Relaxed structures: F-43m ZnS(110) on R-3m KNdS2(10-14)

7 cells of ZnS(110) on 4 of KNdS2(10-14), with [1-1-1] along [3-2-1-1]; the film is strained by +5.0% and −2.7% in the plane and −0.8% along its normal. The learned potential PET-MAD placed the film on the substrate, for up to three pairs of terminations. DFT then relaxed up to 6 Å on each side of the interface, with the rest of the substrate held and the rest of the film rigid, and the same atoms of each slab alone.

The interface (24 K, 24 Nd, 118 S and 70 Zn atoms), relaxed in r2SCAN+rVV10:
236
Lattice="4.1721 8.7373 0 -12.5163 8.7373 0 0 0 50.4" pbc="T T F"
S 0.002 1.05 7.544
S -8.342 9.787 7.544
S -4.17 9.787 7.544
S 0.002 9.787 7.544
K -10.427 7.376 7.602
K -6.254 7.376 7.602
K -2.082 7.376 7.602
K 2.09 7.376 7.602
Nd -2.087 2.894 7.802
S -4.171 4.919 7.842
S 0.001 4.919 7.842
Nd -10.431 11.632 7.802
Nd -6.259 11.632 7.802
Nd -2.087 11.632 7.802
S -8.344 13.656 7.842
S -4.171 13.656 7.842
S -2.087 3.065 10.613
S -10.431 11.803 10.613
S -6.259 11.803 10.613
S -2.087 11.803 10.613
K -0.001 0.676 10.727
Nd -4.174 5.086 10.712
Nd -0.002 5.086 10.712
K -8.345 9.413 10.727
K -4.173 9.413 10.727
K -0.001 9.413 10.727
Nd -8.346 13.823 10.712
Nd -4.174 13.823 10.712
S -6.262 7.044 10.871
S -2.09 7.044 10.871
S 2.082 7.044 10.871
S -6.262 15.781 10.871
S -4.172 5.183 13.646
S 0 5.183 13.646
S -8.344 13.92 13.646
S -4.172 13.92 13.646
K -2.086 2.761 13.804
Nd -6.258 7.129 13.804
Nd -2.086 7.129 13.804
Nd 2.086 7.129 13.804
K -10.43 11.498 13.804
K -6.258 11.498 13.804
K -2.086 11.498 13.804
Nd -6.258 15.867 13.804
S 0 0.339 13.961
S -8.344 9.076 13.961
S -4.172 9.076 13.961
S 0 9.076 13.961
S -6.258 7.175 16.661
S -2.086 7.175 16.661
S 2.086 7.175 16.661
S -6.258 15.912 16.661
Nd 0 0.384 16.818
K -4.172 4.753 16.818
K 0 4.753 16.818
Nd -8.344 9.122 16.818
Nd -4.172 9.122 16.818
Nd 0 9.122 16.818
K -8.344 13.49 16.818
K -4.172 13.49 16.818
S -2.086 2.331 16.975
S -10.43 11.068 16.975
S -6.258 11.068 16.975
S -2.086 11.068 16.975
S 0.013 0.476 19.69
S -8.341 9.196 19.664
S -4.158 9.166 19.693
S 0.034 9.191 19.706
K -6.211 15.523 19.665
Nd -10.421 11.136 19.842
Nd -6.24 11.108 19.809
S -8.344 13.118 19.84
Nd -2.051 2.377 19.905
K -6.261 6.755 19.879
K 2.112 6.822 19.858
Nd -2.077 11.124 19.885
K -2.092 6.775 19.965
S -4.146 13.057 19.958
S -4.108 4.309 20.117
S -0.008 4.381 20.146
Nd -8.234 13.32 22.547
S -10.283 11.347 22.617
S -6.358 11.273 22.587
S -6.226 15.145 22.571
S -2.146 11.189 22.708
Nd -4.256 13.215 22.761
K -8.344 8.805 22.931
K -0.074 8.796 22.907
S -1.903 2.44 23.04
Nd -4.303 4.401 22.97
Nd 0.163 4.448 22.982
S -6.313 6.247 22.996
S 2.272 6.538 23.041
K -4.324 8.822 22.977
K -12.252 8.864 23.095
S -2.017 6.234 23.397
Zn 2.214 6.848 25.41
Zn -2.314 2.095 25.483
S 1.409 4.668 25.724
Zn -2.647 5.98 25.658
S 0.948 8.715 25.735
S -10.344 9.668 25.698
S -4.823 11.209 25.74
S -3.771 3.861 25.766
S -4.333 7.564 25.814
S -5.478 14.757 25.796
Zn -9.665 11.745 26.208
Zn -8.95 8.053 26.405
Zn -3.457 9.533 26.373
Zn -4.046 13.182 26.462
S -8.656 16.037 27.409
S -0.848 2.356 27.478
S -1.321 6.204 27.595
Zn -11.776 9.408 27.553
Zn -6.238 10.816 27.569
S -7.959 12.35 27.608
Zn -6.951 14.516 27.587
Zn 0.19 4.455 27.68
Zn -5.556 7.097 27.671
Zn -0.185 8.277 27.662
S -7.253 8.678 27.735
Zn -0.759 12.094 27.678
S -6.57 4.979 27.834
S -1.789 9.977 27.782
Zn -2.034 2.017 29.476
S 1.617 4.88 29.508
Zn -2.625 5.811 29.496
Zn 2.725 7 29.457
S -10.362 9.871 29.466
S -4.931 11.171 29.512
S -5.568 14.9 29.501
S -3.649 3.684 29.577
S -4.274 7.442 29.581
Zn -8.675 8.291 29.59
S 1.092 8.64 29.569
Zn -3.254 9.561 29.572
Zn -9.265 11.982 29.562
Zn -3.896 13.296 29.601
S -0.739 2.414 31.412
Zn 0.316 4.537 31.412
S -6.699 4.91 31.412
S -1.335 6.158 31.412
Zn -5.644 7.033 31.412
Zn -0.28 8.282 31.412
S -7.295 8.655 31.412
Zn -11.604 9.53 31.412
S -1.931 9.903 31.412
Zn -6.24 10.778 31.412
Zn -0.876 12.026 31.412
S -7.891 12.399 31.412
Zn -6.836 14.523 31.412
S -8.487 16.144 31.412
Zn -2.068 2.041 33.295
S -3.719 3.662 33.295
S 1.646 4.91 33.295
Zn -2.664 5.785 33.295
Zn 2.7 7.033 33.295
S -4.315 7.406 33.295
Zn -8.624 8.282 33.295
S 1.049 8.655 33.295
Zn -3.26 9.53 33.295
S -10.275 9.903 33.295
S -4.911 11.151 33.295
Zn -9.22 12.026 33.295
Zn -3.856 13.274 33.295
S -5.507 14.895 33.295
S -0.739 2.414 35.178
Zn 0.316 4.537 35.178
S -6.699 4.91 35.178
S -1.335 6.158 35.178
Zn -5.644 7.033 35.178
Zn -0.28 8.282 35.178
S -7.295 8.655 35.178
Zn -11.604 9.53 35.178
S -1.931 9.903 35.178
Zn -6.24 10.778 35.178
Zn -0.876 12.026 35.178
S -7.891 12.399 35.178
Zn -6.836 14.523 35.178
S -8.487 16.144 35.178
Zn -2.068 2.041 37.061
S -3.719 3.662 37.061
S 1.646 4.91 37.061
Zn -2.664 5.785 37.061
Zn 2.7 7.033 37.061
S -4.315 7.406 37.061
Zn -8.624 8.282 37.061
S 1.049 8.655 37.061
Zn -3.26 9.53 37.061
S -10.275 9.903 37.061
S -4.911 11.151 37.061
Zn -9.22 12.026 37.061
Zn -3.856 13.274 37.061
S -5.507 14.895 37.061
Zn 0.307 4.533 38.915
Zn -5.653 7.03 38.915
Zn -0.289 8.278 38.915
Zn -11.613 9.526 38.915
Zn -6.249 10.774 38.915
Zn -0.885 12.023 38.915
Zn -6.845 14.519 38.915
S -0.753 2.413 38.959
S -6.713 4.909 38.959
S -1.349 6.157 38.959
S -7.309 8.654 38.959
S -1.945 9.902 38.959
S -7.905 12.398 38.959
S -8.501 16.143 38.959
S -3.721 3.669 40.81
S 1.643 4.917 40.81
S -4.317 7.413 40.81
S 1.047 8.661 40.81
S -10.277 9.909 40.81
S -4.913 11.158 40.81
S -5.509 14.902 40.81
Zn -2.068 2.054 40.901
Zn -2.664 5.798 40.901
Zn 2.7 7.046 40.901
Zn -8.624 8.295 40.901
Zn -3.26 9.543 40.901
Zn -9.22 12.039 40.901
Zn -3.856 13.287 40.901
Zn -0.055 4.425 42.248
Zn -6.015 6.922 42.248
Zn -0.651 8.17 42.248
Zn -11.975 9.418 42.248
Zn -6.611 10.666 42.248
Zn -1.247 11.914 42.248
Zn -7.207 14.411 42.248
S -0.811 2.382 42.811
S -6.772 4.879 42.811
S -1.407 6.127 42.811
S -7.368 8.623 42.811
S -2.003 9.872 42.811
S -7.964 12.368 42.811
S -8.56 16.113 42.811

The strained slab of F-43m ZnS(110) alone (70 S and 70 Zn atoms), relaxed in r2SCAN+rVV10:
140
Lattice="4.1721 8.7373 0 -12.5163 8.7373 0 0 0 30.24" pbc="T T F"
S -3.768 3.633 6.546
S 1.595 4.881 6.545
S -4.364 7.377 6.546
S 1 8.626 6.545
S -10.325 9.874 6.545
S -4.96 11.123 6.546
S -5.558 14.868 6.546
Zn -2.418 1.933 7.107
Zn -3.014 5.676 7.109
Zn 2.349 6.924 7.107
Zn -8.974 8.172 7.108
Zn -3.61 9.42 7.108
Zn -9.57 11.917 7.108
Zn -4.207 13.165 7.108
S -0.718 2.419 8.549
Zn 0.339 4.55 8.455
S -6.678 4.915 8.55
S -1.313 6.165 8.55
Zn -5.621 7.046 8.456
Zn -0.256 8.295 8.455
S -7.274 8.66 8.55
Zn -11.58 9.543 8.456
S -1.91 9.908 8.55
Zn -6.217 10.791 8.456
Zn -0.853 12.039 8.456
S -7.87 12.405 8.55
Zn -6.814 14.537 8.455
S -8.466 16.151 8.549
Zn -2.056 2.038 10.441
S -3.711 3.661 10.4
S 1.653 4.91 10.4
Zn -2.651 5.781 10.44
Zn 2.712 7.03 10.44
S -4.306 7.406 10.4
Zn -8.612 8.278 10.441
S 1.058 8.655 10.4
Zn -3.248 9.526 10.441
S -10.266 9.902 10.401
S -4.902 11.151 10.4
Zn -9.208 12.023 10.441
Zn -3.844 13.272 10.441
S -5.499 14.896 10.4
S -0.713 2.417 12.296
Zn 0.341 4.54 12.297
S -6.674 4.913 12.296
S -1.309 6.161 12.296
Zn -5.619 7.036 12.297
Zn -0.255 8.285 12.297
S -7.27 8.658 12.296
Zn -11.579 9.533 12.297
S -1.905 9.906 12.296
Zn -6.215 10.781 12.297
Zn -0.851 12.029 12.297
S -7.866 12.402 12.296
Zn -6.811 14.526 12.297
S -8.462 16.147 12.296
Zn -2.043 2.044 14.179
S -3.693 3.665 14.179
S 1.671 4.913 14.179
Zn -2.639 5.788 14.179
Zn 2.725 7.036 14.179
S -4.29 7.409 14.179
Zn -8.599 8.285 14.179
S 1.075 8.658 14.179
Zn -3.235 9.533 14.179
S -10.25 9.906 14.179
S -4.885 11.154 14.179
Zn -9.195 12.029 14.179
Zn -3.831 13.277 14.179
S -5.481 14.898 14.179
S -0.713 2.417 16.062
Zn 0.341 4.54 16.062
S -6.674 4.913 16.062
S -1.309 6.161 16.062
Zn -5.619 7.036 16.062
Zn -0.255 8.285 16.062
S -7.27 8.658 16.062
Zn -11.579 9.533 16.062
S -1.905 9.906 16.062
Zn -6.215 10.781 16.062
Zn -0.851 12.029 16.062
S -7.866 12.402 16.062
Zn -6.811 14.526 16.062
S -8.462 16.147 16.062
Zn -2.043 2.044 17.945
S -3.693 3.665 17.945
S 1.671 4.913 17.945
Zn -2.639 5.788 17.945
Zn 2.725 7.036 17.945
S -4.29 7.409 17.945
Zn -8.599 8.285 17.945
S 1.075 8.658 17.945
Zn -3.235 9.533 17.945
S -10.25 9.906 17.945
S -4.885 11.154 17.945
Zn -9.195 12.029 17.945
Zn -3.831 13.277 17.945
S -5.481 14.898 17.945
S -0.728 2.416 19.843
Zn 0.332 4.536 19.799
S -6.688 4.912 19.843
S -1.324 6.16 19.843
Zn -5.628 7.033 19.799
Zn -0.264 8.281 19.799
S -7.284 8.657 19.843
Zn -11.588 9.529 19.799
S -1.92 9.905 19.843
Zn -6.224 10.777 19.799
Zn -0.86 12.026 19.799
S -7.88 12.401 19.843
Zn -6.82 14.522 19.799
S -8.476 16.146 19.843
S -3.696 3.672 21.694
S 1.668 4.92 21.694
S -4.292 7.416 21.694
S 1.072 8.664 21.694
S -10.252 9.912 21.694
S -4.888 11.161 21.694
S -5.484 14.905 21.694
Zn -2.043 2.057 21.785
Zn -2.639 5.801 21.785
Zn 2.725 7.049 21.785
Zn -8.599 8.298 21.785
Zn -3.235 9.546 21.785
Zn -9.195 12.042 21.785
Zn -3.831 13.29 21.785
Zn -0.03 4.428 23.132
Zn -5.99 6.925 23.132
Zn -0.626 8.173 23.132
Zn -11.95 9.421 23.132
Zn -6.586 10.669 23.132
Zn -1.222 11.917 23.132
Zn -7.182 14.414 23.132
S -0.786 2.385 23.695
S -6.746 4.882 23.695
S -1.382 6.13 23.695
S -7.342 8.626 23.695
S -1.978 9.875 23.695
S -7.938 12.371 23.695
S -8.534 16.116 23.695
